Crystal record: Ag2In4BiSbTe4 (C222)

Ag2In4BiSbTe4 was modelled from AgIn2SbTe2 (I-4m2; itself a constructed crystal) by replacing 50% of the Sb by Bi in an ordered pattern.

How was it computed?
r2SCAN: meta-GGA DFT (our DFT code), gave the structure
HSE06: hybrid DFT (VASP), at the r2SCAN geometry
PBEsol: plane-wave DFT (our DFT code), relaxed for itself
PET-OMat-S: machine-learned potential, relaxed for itself

Computing times, on virtual CPUs of a shared AMD EPYC server
Method | k-points | One run
r2SCAN (our DFT code) | 4×4×4 | 2.7 min on 1 CPU
PBEsol (our DFT code) | 4×4×4 | 90 s on 1 CPU
r2SCAN+SOC (our DFT code) | 4×4×4 | 3.5 min on 6 CPUs
B3PW91 (VASP) | 2×2×2 | not given
HSE06 (VASP) | 2×2×2 | not given
PET-OMat-S | n/a | under 1 s on 1 CPU
One run is the wall time to compute the 12-atom cell from scratch, at fixed geometry with those k-points, plus any analysis of its bands, orbitals and charges, which differs between methods.

Spin-orbit coupling is left out of the properties listed below, though the crystal holds Bi, Sb and Te.

Where are the atoms?
data_Ag2In4BiSbTe4
_symmetry_space_group_name_H-M 'C222'
_symmetry_Int_Tables_number 21
_cell_length_a 6.535
_cell_length_b 19.695
_cell_length_c 6.536
_cell_angle_alpha 90
_cell_angle_beta 90
_cell_angle_gamma 90
loop_
_atom_site_label
_atom_site_fract_x
_atom_site_fract_y
_atom_site_fract_z
Ag1 0.25 0.25 0.7488
In1 0.2466 0.0853 0.2462
Bi1 0 0.5 0.5
Sb1 0 0 0
Te1 0 0.1701 0.5
Te2 0 0.3295 0

Ag has 4 Te at 2.79 to 2.80 Å.

What does the calculation predict?
Property | r2SCAN | HSE06 | PBEsol | PET-OMat-S
Band gap (eV) | 0.00 | 0.19 | 0.00 | n/a
Formation energy (eV/atom) | −0.291 | n/a | −0.138 | −0.205
Volume per atom (Å³) | 35.06 | n/a | 34.11 | 36.18
Bulk modulus (GPa) | 41 | n/a | 42 | 34
Shear modulus (GPa) | 15 | n/a | 15 | 14
Debye temperature from elasticity (K) | 164 | n/a | 162 | 155

It has no band gap in r2SCAN.

What is known of its stability?
At 0 K, PBEsol finds no imaginary vibration at the zone centre.